Relaxed structures: amorphous Si53Al35Y12 oxynitride with 25% N

A learned potential made each cell by melting and quenching, and DFT then relaxed it at 0 K.

A cell of the glass, with its volume free (Al14N15O46Si20Y5), relaxed in r2SCAN+rVV10:
100
Lattice="10.5138 0 0 0 10.5138 0 0 0 10.5138" pbc="T T T"
Y 2.204 4.175 0.208
Si 6.461 0.036 0.267
O 9.762 8.559 0.474
O 6.05 1.52 0.662
O 6.147 6.331 0.694
O 4.504 4.245 0.788
O 6.781 9.272 1.201
Al 7.81 6.023 1.381
O 2.624 6.521 1.455
Si 2.388 0.003 1.594
O 7.747 4.354 1.845
O 0.849 0.291 1.918
O 1.909 3.281 2.208
Al 9.732 8.425 2.192
O 3.352 1.152 2.292
Y 4.646 5.649 2.44
N 2.973 9.156 2.448
N 8.529 7.089 2.725
Si 2.243 7.634 2.669
O 9.981 2.478 2.862
O 9.021 9.892 2.862
O 0.658 7.739 2.976
Al 10.112 0.733 3.149
O 0.33 5.088 3.073
Si 0.602 3.537 3.189
O 5.647 0.265 3.252
Si 7.622 3.827 3.331
O 7.455 2.23 3.437
Y 7.105 8.897 3.427
Al 2.923 2.474 3.462
Al 3.946 10.297 3.61
O 5.548 7.214 3.738
Al 9.676 6.11 3.828
O 3.886 3.922 3.918
O 6.219 4.525 3.93
O 3.055 6.875 3.928
Si 6.457 1.266 4.248
O 8.664 4.532 4.36
O 1.455 3.057 4.59
O 3.238 1.105 4.676
Si 4.319 7.575 4.755
O 10.319 0.705 4.886
Si 5.136 3.907 5.019
O 7.245 0.153 5.14
N 4.278 9.193 5.057
N 5.496 2.274 5.223
O 9.815 6.17 5.664
O 9.677 8.808 5.738
Si 4.144 1.528 5.981
Al 8.383 5.144 6.025
O 7.154 6.384 6.116
Si 10.178 10.293 6.169
Si 1.673 3.349 6.256
O 1.994 4.916 6.382
N 4.955 4.663 6.528
N 4.443 7.181 6.459
O 4.934 0.347 6.729
Al 10.266 7.502 6.699
Si 4.71 9.133 6.748
Al 6.922 0.15 6.879
N 3.151 2.548 6.883
Si 5.773 6.138 6.894
O 7.761 3.868 6.972
O 1.612 7.444 6.965
N 1.064 10.16 7.114
N 0.457 2.716 7.201
Al 2.941 6.123 7.174
O 8.831 0.213 7.279
O 6.318 9.019 7.331
Si 1.906 8.89 7.768
O 6.718 1.551 7.875
N 3.529 9.28 8.01
Al 4.17 3.735 8.075
Si 7.244 3.026 8.247
O 9.817 4.959 8.374
Si 10.181 3.349 8.531
O 6.064 6.427 8.5
N 9.639 7.721 8.506
Y 1.845 1.338 8.581
Si 8.862 0.803 8.867
N 8.758 2.498 9.016
N 3.416 5.495 8.964
N 5.907 3.746 9.098
O 10.261 0.087 9.409
Si 9.901 6.225 9.409
N 1.554 8.527 9.426
O 3.54 2.609 9.537
Y 7.168 8.025 9.516
Si 10.44 8.919 9.595
O 0.741 2.998 9.74
Si 3.826 9.355 9.702
O 5.346 9.952 9.746
O 7.764 10.427 9.715
Al 5.284 5.442 9.832
Al 2.437 6.988 10.118
O 0.831 6.005 10.153
O 8.567 6.212 10.329
O 3.978 7.885 10.308
O 2.882 0 10.506
Al 5.093 2.766 10.451

A cell of the glass, with its volume free (Al13N15O45Si21Y4), relaxed in r2SCAN+rVV10:
98
Lattice="10.6651 0 0 0 10.6651 0 0 0 10.6651" pbc="T T T"
N 9.537 8.849 0.018
O 4.226 3.634 0.178
Al 3.816 5.317 0.292
N 9.534 3.637 0.54
O 1.317 2.216 0.642
O 2.077 10.367 0.612
O 7.314 7.752 0.808
O 0.536 6.868 0.852
O 7.124 5.269 1.041
Si 3.573 9.488 1.113
N 6.55 2.417 1.302
Al 7.896 3.662 1.425
Y 10.486 10.281 1.447
Si 0.059 2.827 1.518
N 3.021 8.046 1.799
Si 7.119 6.659 1.983
O 3.804 5.344 2.159
Al 1.377 7.472 2.199
N 9.943 1.567 2.346
O 4.084 10.501 2.263
O 0.917 3.826 2.513
O 5.771 7.388 2.741
Al 4.044 7.009 2.843
Si 6.315 2.344 2.963
O 0.42 8.797 3.022
N 7.737 3.428 3.312
O 1.477 6.272 3.418
N 7.992 6.405 3.418
N 4.775 2.48 3.547
Al 4.253 4.187 3.511
Al 8.871 2.044 3.709
O 7.239 1.076 3.818
Si 1.189 4.749 3.786
Y 3.503 0.728 4.093
O 7.411 9.206 4.137
Al 7.388 4.897 4.34
N 5.551 5.123 4.348
Al 6.888 7.597 4.271
Si 0.736 9.126 4.614
O 1.578 1.675 4.697
O 2.651 4.366 4.671
O 3.75 7.075 4.699
O 2.347 9.471 4.73
O 0 4.726 4.855
Si 6.954 10.507 4.885
O 10.465 10.396 4.967
O 9.529 2.073 5.355
O 5.372 10.575 5.369
Si 0.276 1.224 5.49
Si 4.961 6.159 5.481
O 6.109 7.263 5.848
N 0.741 7.893 5.809
Al 2.684 8.063 5.823
Al 0.119 6.069 5.941
O 7.764 4.597 6.116
O 7.781 0.087 6.243
Si 2.773 4.578 6.404
O 4.211 5.319 6.676
O 3.484 0.684 6.775
Si 5.136 0.589 6.933
O 5.799 2.047 6.877
N 9.34 6.621 6.922
N 1.587 5.589 7.038
Y 7.808 2.539 7.116
O 2.711 3.124 7.076
N 0.693 1.153 7.193
O 3.489 8.148 7.299
Si 8.198 5.543 7.418
Al 10.36 8.023 7.396
Si 2.346 1.617 7.497
O 9.787 9.605 7.793
Al 7.742 10.061 7.897
N 5.841 10.265 8.129
Si 10.249 0.431 8.301
O 6.922 5.987 8.321
O 8.713 0.982 8.437
O 8.863 4.242 8.39
Y 5.042 7.826 8.634
Si 1.492 5.838 8.722
O 0.542 7.313 8.917
O 7.572 8.526 8.853
O 2.594 1.416 9.087
O 0.591 4.626 9.347
O 6.557 3.588 9.634
O 2.75 5.927 9.677
O 0.255 0.483 9.783
Si 9.72 4.568 9.808
Al 6.549 5.319 9.91
Si 5.578 10.498 9.856
O 5.097 1.354 9.975
O 9.194 6.121 10.055
Si 1.728 1.007 10.347
O 5.156 6.256 10.292
Si 10.237 7.359 10.374
Si 7.869 8.851 10.434
N 4.499 9.331 10.366
Si 5.549 2.741 10.643
O 7.088 10.29 10.591

A cell of the glass, with its volume free (Al14N15O46Si20Y5), relaxed in r2SCAN+rVV10:
100
Lattice="10.6632 0 0 0 10.6632 0 0 0 10.6632" pbc="T T T"
Si 3.592 2.003 0.131
Si 6.894 6.219 0.109
O 5.089 2.67 0.207
O 9.326 2.439 0.308
N 5.462 5.381 0.518
N 3.127 7.174 0.828
O 2.279 2.666 0.88
O 9.482 6.778 0.93
O 7.022 7.587 0.974
O 3.754 0.731 1.138
Al 8.579 3.744 1.093
Al 7.621 9.207 1.11
O 9.306 9.85 1.129
Si 5.455 3.859 1.271
Al 4.739 9.942 1.486
O 0.878 8.467 1.638
O 0.927 0.371 1.921
O 6.955 3.511 1.914
Si 1.855 7.218 1.943
O 0.893 5.878 1.996
Si 10.656 9.743 2.117
O 6.417 10.166 2.101
Si 9.943 6.062 2.281
O 4.366 3.914 2.431
Al 2.573 0.399 2.527
Al 2.82 3.164 2.469
N 9.326 4.45 2.727
N 3.514 9.553 2.807
O 7.206 5.949 3.027
O 5.215 7.691 3.289
O 2.879 1.778 3.536
O 1.891 4.193 3.483
Al 7.438 4.318 3.471
O 9.818 7.025 3.575
N 2.474 7.1 3.562
O 7.79 8.499 3.618
Al 6.827 0.274 3.735
O 8.376 1.046 3.69
Si 6.694 7.268 3.682
Si 3.742 8.265 3.828
N 10.27 9.718 3.799
O 5.739 1.62 3.957
Al 10.412 3.857 4.144
O 0.351 2.24 4.241
Al 9.966 0.84 4.271
Si 2.043 5.634 4.288
Si 9.349 8.393 4.326
N 6.376 4.132 4.996
O 0.544 5.321 4.969
Si 5.925 2.476 5.311
Y 2.447 2.89 5.422
O 3.117 5.203 5.406
O 6.526 6.946 5.367
O 4.002 8.526 5.418
O 6.486 9.956 5.425
O 9.312 3.74 5.666
N 9.285 8.05 5.964
Al 5.632 8.498 6.009
N 7.228 1.807 6.191
O 4.512 2.266 6.188
Si 6.366 5.37 6.178
O 9.864 1.238 6.262
Si 8.707 2.482 6.54
O 1.892 1.083 6.606
Y 9.969 5.97 6.65
Al 7.117 0.135 6.884
O 7.697 5.233 7.188
Al 3.117 5.527 7.162
N 5.044 5.723 7.175
Si 0.464 0.723 7.27
O 0.333 9.782 7.261
O 1.701 6.699 7.383
Si 9.612 8.881 7.381
O 2.246 3.989 7.509
Y 3.838 0.735 7.597
O 8.489 10.057 7.747
N 5.678 8.546 7.827
O 8.593 2.69 8.172
O 5.93 0.338 8.25
Si 5.409 6.916 8.33
O 9.995 4.889 8.614
N 10.057 7.692 8.565
O 0.278 1.387 8.721
Al 8.304 4.355 8.688
Si 1.118 7.389 8.759
O 6.743 6.745 9.232
N 3.997 6.847 9.231
Si 5.934 9.605 9.197
O 3.148 1.728 9.283
O 2.048 8.655 9.314
Y 1.331 3.68 9.412
Y 9.154 0.728 9.884
O 0.968 6.221 9.902
Al 9.812 6.265 9.932
Si 3.419 8.199 10.116
O 7.274 9.876 10.127
O 3.097 4.537 10.242
N 4.65 9.371 10.322
N 8.132 5.016 10.432
Si 3.888 5.841 10.634

A cell of the glass, with its volume free (Al13N16O45Si21Y5), relaxed in r2SCAN+rVV10:
100
Lattice="10.7367 0 0 0 10.7367 0 0 0 10.7367" pbc="T T T"
Si 2.761 1.608 0.078
Y 5.677 7.121 0.17
Si 10.602 2.638 0.252
Si 0.686 5.522 0.439
Si 4.566 10.116 0.366
Si 7.701 3.445 0.636
O 7.735 5.085 0.588
O 8.023 10.637 0.778
N 3.914 0.796 0.994
N 1.438 2.317 0.959
O 7.637 7.631 1.099
N 9.148 2.64 1.244
Si 9.307 0.835 1.26
O 5.631 9.258 1.267
O 6.402 2.895 1.381
O 10.401 6.387 1.415
N 1.864 5.005 1.543
Si 3.577 5.085 1.503
Al 7.309 9.274 1.693
Al 8.587 6.193 1.752
Al 4.961 2.109 1.867
Si 2.017 3.395 2.135
O 4.29 6.477 2.057
N 3.745 3.533 2.244
N 9.941 0.628 2.758
O 2.118 7.807 2.939
O 8.729 4.658 2.99
Al 0.36 7.107 3.047
O 5.394 1.023 3.149
O 10.442 8.771 3.139
Si 3.619 7.332 3.355
O 7.516 9.334 3.447
O 1.073 3.204 3.452
N 8.869 7.014 3.548
Y 9.463 2.633 3.716
O 4.665 8.377 3.91
Si 8.972 8.646 3.948
Y 0.884 10.49 3.892
Si 8.207 5.617 4.211
O 6.605 5.557 4.282
O 0.743 5.936 4.295
N 2.801 1.346 4.422
O 3.427 5.965 4.36
Si 4.512 1.302 4.457
Al 5.892 9.417 4.812
Si 1.682 2.523 4.86
O 7.983 2.648 5.197
Si 2.002 5.595 5.191
O 4.59 10.608 5.309
N 0.33 1.637 5.425
N 5.277 2.495 5.368
Y 5.141 4.667 5.427
O 9.364 9.337 5.365
O 7.03 0.228 5.573
O 8.975 5.296 5.622
O 1.872 9.688 5.712
N 2.175 3.955 5.752
Si 6.775 1.859 5.885
O 6.495 8.327 6.006
Al 3.087 0.218 6.282
O 2.236 6.671 6.423
Al 8.408 10.294 6.459
Al 2.381 8.464 6.802
O 6.759 4.715 6.94
Si 8.241 5.396 7.038
Si 10.66 1.429 7.069
O 9.093 1.018 7.237
O 2.833 1.783 7.184
Si 2.165 3.259 7.395
O 3.668 9.583 7.414
O 6.73 1.96 7.56
Al 7.051 8.063 7.604
O 8.202 6.792 7.769
O 0.511 0.104 7.92
N 0.498 2.871 7.89
O 0.179 5.583 7.906
O 7.862 9.587 7.987
O 8.799 4.21 8.098
Al 1.767 6.164 8.246
N 2.818 4.576 8.323
Al 6.943 3.525 8.352
O 1.948 7.93 8.374
Si 10.408 4.215 8.547
O 5.738 7.848 8.792
Al 4.581 9.193 8.822
O 5.52 4.242 9.008
Y 7.616 0.615 9.235
Si 4.017 4.191 9.449
Si 0.597 0.05 9.556
O 2.1 0.648 9.728
O 5.476 10.505 9.691
O 7.607 2.795 9.853
O 3.614 2.779 10.092
Al 1.942 8.295 10.088
O 1.471 6.536 10.186
N 10.152 1.058 10.346
N 10.684 4.225 10.267
O 0.58 9.349 10.275
N 3.665 8.806 10.424
O 4.115 5.312 10.699

A cell of the glass, with its volume free (Al14N15O46Si20Y5), relaxed in r2SCAN+rVV10:
100
Lattice="10.6846 0 0 0 10.6846 0 0 0 10.6846" pbc="T T T"
O 5.521 3.557 0.061
O 1.998 6.827 0.199
N 2.725 9.619 0.156
Al 1.271 8.49 0.278
O 2.902 2.38 0.431
Si 1.303 5.451 0.694
O 0.044 2.365 0.753
O 10.369 5.684 0.847
Al 4.096 3.613 1.047
O 8.081 3.71 1.152
Al 4.097 9.099 1.239
O 4.196 5.36 1.3
Si 9.735 7.045 1.462
O 5.014 10.618 1.462
O 5.197 7.755 1.61
N 0.062 8.294 1.622
Al 6.977 8.267 1.684
N 8.188 6.892 1.909
O 1.754 4.661 2.007
Y 2.821 0.813 2.081
Si 10.662 1.568 2.274
O 0.638 0.06 2.403
Al 7.727 5.191 2.391
O 9.096 1.376 2.488
Si 4.72 6.344 2.457
Al 7.998 2.665 2.649
O 3.034 9.307 2.656
Si 5.888 0.181 2.815
O 6.355 1.881 2.796
N 3.768 3.008 2.804
N 6.921 9.58 3.041
N 1.13 2.352 3.292
Si 2.192 3.709 3.263
N 6.109 5.724 3.267
Al 0.076 9.137 3.268
N 8.514 4.089 3.634
N 3.558 6.858 3.562
Si 4.964 2.369 3.816
Si 2.811 8.32 3.929
N 4.699 0.658 3.973
O 9.247 8.725 4.03
N 1.22 8.297 4.46
Si 7.762 9.057 4.461
N 2.236 4.569 4.695
Si 6.428 6.13 4.909
Al 1.033 1.591 5.032
O 10.197 0.71 5.051
O 5.275 3.144 5.13
Al 3.33 5.963 5.123
O 6.889 7.762 5.102
O 3.846 9.05 5.051
O 7.873 2.147 5.25
Si 8.264 3.806 5.259
Si 3.91 10.674 5.332
N 2.547 0.83 5.637
O 7.825 10.247 5.612
Si 8.77 0.884 5.747
O 4.987 6.094 5.806
N 7.309 5.078 5.894
Al 0.893 7.382 6.045
Si 1.579 4.303 6.236
O 2.676 7.063 6.419
N 1.014 2.745 6.474
O 9.326 3.731 6.52
O 4.971 10.476 6.624
O 0.615 5.606 6.691
Y 4.849 8.122 6.933
O 10.257 8.015 7.047
Y 5.142 3.998 7.067
O 2.934 4.493 7.173
O 9.166 1.238 7.387
Al 2.293 1.468 7.443
Al 10.328 2.714 7.731
O 4.195 1.969 7.843
Y 8.571 5.304 7.827
Si 5.166 0.669 8.027
O 6.758 0.891 8.158
O 6.527 7.6 8.16
O 2.386 10.538 8.168
Si 9.822 8.472 8.526
O 6.817 4.158 8.551
O 8.796 9.738 8.605
Si 8.269 0.58 8.671
Y 2.605 6.129 8.66
O 3.501 8.17 8.677
O 1.048 2.001 8.781
O 4.592 5.335 8.963
O 9.629 3.696 9.102
O 8.85 7.244 9.184
Si 3.217 9.699 9.224
O 4.752 10.352 9.217
O 0.439 8.555 9.436
Si 7.213 7.503 9.598
Si 5.902 4.776 9.77
O 8.56 1.343 10.024
O 1.574 4.504 10.076
Al 1.422 2.738 10.28
O 6.797 6.054 10.296
Al 9.085 2.905 10.594
O 7.098 8.681 10.672

A cell of the glass, with its volume free (Al13N15O45Si21Y4), relaxed in r2SCAN+rVV10:
98
Lattice="10.4753 0 0 0 10.4753 0 0 0 10.4753" pbc="T T T"
Si 3.132 6.63 0.022
O 2.743 9.292 0.124
O 9.287 1.091 0.631
O 6.081 4.655 0.705
N 10.328 6.681 0.758
O 2.711 3.119 1.142
Si 8.668 6.997 1.091
Si 3.489 1.715 1.161
Si 9.448 2.65 1.285
O 2.271 0.707 1.648
N 2.512 6.511 1.616
Al 6.691 1.342 1.74
Si 2.627 9.566 1.76
O 8.627 8.382 1.877
Si 0.964 7.158 1.978
Si 6.5 5.359 2.14
O 8.02 2.537 2.176
O 0.25 2.967 2.172
O 8.09 5.871 2.248
N 1.137 8.925 2.186
N 4.829 1.608 2.372
O 5.422 6.456 2.529
N 6.755 10.295 2.748
N 3.894 9.348 2.771
Al 1.899 3.523 2.864
Al 3.759 6.056 2.926
O 3.68 4.274 3.165
Si 5.157 10.395 3.221
O 6.409 4.149 3.251
Al 8.049 9.131 3.286
Al 4.965 3.137 3.601
N 0.254 7.124 3.609
Si 0.437 8.896 3.788
Al 7.913 3.105 3.922
O 1.242 4.699 4.068
Al 9.166 6.157 4.149
N 9.561 9.832 4.114
O 2.06 2.289 4.254
O 8.836 4.48 4.42
N 3.196 6.967 4.398
O 7.931 7.545 4.471
Al 3.451 8.84 4.534
O 9.203 2.028 4.612
O 6.549 2.199 4.667
O 4.951 10.048 4.827
Al 1.437 6.204 4.968
O 1.622 9.213 4.968
Si 9.415 0.571 5.289
O 4.401 2.788 5.341
Y 0.168 3.427 5.547
Si 2.893 2.163 5.636
O 10.233 6.044 5.833
Si 3.684 6.786 6.035
O 3.076 0.628 6.096
Si 7.747 7.682 6.122
O 0.267 0.785 6.225
Si 5.874 2.341 6.16
O 8.154 0.41 6.298
O 5.116 6.03 6.265
O 3.808 8.434 6.349
O 2.356 6.059 6.584
Al 1.637 10.243 6.552
O 9.038 8.534 6.719
Al 5.07 9.857 6.703
O 2.218 3.011 6.836
O 6.433 3.755 6.754
N 7.822 6.107 6.815
N 6.571 8.698 6.807
Si 6.342 5.322 7.071
N 5.582 1.16 7.282
Si 9.485 5.685 7.286
Si 7.96 9.665 7.369
N 9.895 4.109 7.647
O 2.013 10.178 8.309
O 9.949 6.628 8.481
O 8.604 1.968 8.585
O 4.639 9.575 8.56
O 5.958 5.626 8.65
Si 9.703 3.075 8.948
Y 2.556 3.289 9.018
N 7.793 9.739 9.001
Al 5.384 1.576 9.066
O 4.992 3.297 9.124
Y 6.29 8.01 9.237
O 0.669 2.284 9.319
Si 3.327 10.107 9.288
O 1.893 6.917 9.478
Al 8.089 0.813 9.742
Si 0.308 7.292 9.664
O 0.034 8.859 9.653
Si 5.24 4.73 9.812
N 3.705 1.205 9.949
O 3.631 5.108 9.949
Y 0.662 0.185 10.319
O 4.526 7.378 10.314
O 6.547 1.358 10.449
O 7.678 6.879 10.354
O 9.274 3.646 10.471
